Computed properties of CoPTe (P213)

The starting structure is a guess, made by putting other elements into another crystal's structure, and relaxing or resizing it with learned potentials.

How was it computed?
The geometry is from r2SCAN (VASP, 450 eV cutoff) under symmetry constraints. Single-point runs followed with the hybrid HSE06 (VASP). Values from PBEsol (VASP) and the machine-learned potential PET-OMat-S follow a separate relaxation.

Computing times, on virtual CPUs of a shared Intel Xeon server
Method | k-points | One run
r2SCAN (VASP) | 5×5×5 | not given
r2SCAN (GPAW) | 5×5×5 | 6.9 min on 8 CPUs
PBEsol (VASP) | 5×5×5 | not given
r2SCAN+rVV10 (VASP) | 5×5×5 | not given
mTASK (VASP) | 5×5×5 | not given
HSE06 (VASP) | 3×3×3 | not given
PET-OMat-S | n/a | under 1 s on 1 CPU
One run is the wall time to compute the 12-atom cell from scratch, at fixed geometry with those k-points, plus any analysis of its bands, orbitals and charges, which differs between methods. Semilocal runs correct the energies, forces and stresses of HSE06 (VASP) for a coarse k-mesh, and a single run's time leaves them out.

The properties listed below are for a state with no moment on Co. Spin-orbit coupling is left out of the properties listed below, though the crystal holds Te. The formation energy's elemental references include orthorhombic P. The HSE06 k-mesh is coarse, which can put its gap about 0.05 eV off.

Where are the atoms?
The crystal is cubic, P213 (No. 198), with a = 5.829 Å. Its sites are P 4a (0.128, 0.372, 0.628); Co 4a (0.270, 0.270, 0.270); Te 4a (0.124, 0.876, 0.376). Co has 3 P at 2.32 and 3 Te at 2.52 Å.

What is known of its stability?
At 0 K, PBEsol finds no imaginary vibration at the zone centre.

What does the calculation predict?
Band gap (eV): r2SCAN gives 0.62, HSE06 gives 1.13, PBEsol gives 0.34
Formation energy (eV/atom): r2SCAN gives −0.254, PBEsol gives −0.381, PET-OMat-S gives −0.294
Volume per atom (Å³): r2SCAN gives 16.50, PBEsol gives 15.97, PET-OMat-S gives 16.65
Bulk modulus (GPa): PBEsol gives 142, PET-OMat-S gives 123
Harmonic-mean electron mass (m_e): r2SCAN gives 2.613, HSE06 gives 1.467, PBEsol gives 1.634
Harmonic-mean hole mass (m_e): r2SCAN gives 0.33, HSE06 gives 0.27, PBEsol gives 0.34

In r2SCAN the gap is indirect; the valence edge is mainly Te p, Co d and P p; the conduction edge is mainly Co d.